Relaxed structures from a DFT study of the aqueous cleavage of the In-O bond of In(OH)2(H2O)-OZn(OH)(H2O)2 (a cluster model of an oxide of In, Ga, Zn or Sn, such as IGZO or ITO) by acid hydrolysis with H3O⁺; 3 further explicit waters, hydrolysis

They can include metastable forms and fragments. Learned potentials proposed many of the starting structures.

The reactants' complex (18 H, 1 In, 11 O and 1 Zn atoms, charge +1, singlet), relaxed in B3LYP-D4 in a continuum of water:
31
pbc="F F F"
O -0.796 -1.568 0.434
Zn -1.799 0.191 0.369
O -3.179 -0.056 -1.076
O -2.612 0.629 2.134
O -0.489 1.462 -0.304
In 1.465 0.818 -1.032
O 2.285 0.704 0.882
O 0.57 -0.964 -1.717
O 1.85 2.362 -2.346
O -0.807 0.175 3.947
O 1.01 -1.033 2.346
O -1.657 -0.606 -3.116
O 3.542 -0.008 -1.836
H -0.237 -1.527 -0.404
H -2.671 -0.274 -1.928
H -3.804 -0.785 -0.931
H -3.416 0.133 2.355
H -1.951 0.473 2.889
H 3.243 0.568 0.838
H 1.222 -1.562 -2.113
H 1.092 2.966 -2.346
H -0.43 2.278 0.214
H -0.135 -1.513 1.176
H -0.429 0.987 4.319
H -0.073 -0.247 3.427
H 1.62 -1.692 2.71
H 1.572 -0.381 1.807
H -0.776 -0.734 -2.651
H -1.534 0.159 -3.7
H 3.584 -0.041 -2.806
H 3.741 -0.912 -1.542

The products' complex (18 H, 1 In, 11 O and 1 Zn atoms, charge +1, singlet), relaxed in B3LYP-D4 in a continuum of water:
31
pbc="F F F"
O 1.098 -0.814 1.149
Zn -0.488 -1.757 0.423
O -1.771 -1.865 1.946
O 0.073 -3.444 -0.486
O -1.405 -0.762 -1.05
In -0.152 2.537 0.127
O -0.293 4.563 0.44
O 1.073 1.932 -1.44
O 0.325 1.533 1.904
O 2.463 -0.245 -1.075
O -2.217 0.648 2.373
O -1.987 1.562 -0.21
O 1.75 -2.581 -2.283
H 1.728 -0.633 0.398
H -2.595 -2.345 1.763
H -2.032 -0.905 2.18
H 0.734 -3.196 -1.215
H 0.511 -4.1 0.079
H -0.103 5.029 -0.389
H 1.611 2.677 -1.751
H 0.844 0.106 1.507
H 0.941 2.034 2.46
H 1.973 0.623 -1.256
H 3.407 -0.029 -1.064
H 1.328 -2.406 -3.138
H -1.286 0.967 2.473
H -2.42 0.97 1.462
H -2.584 2.079 -0.772
H -1.674 0.196 -0.772
H 2.019 -1.694 -1.93
H -0.868 -0.678 -1.854
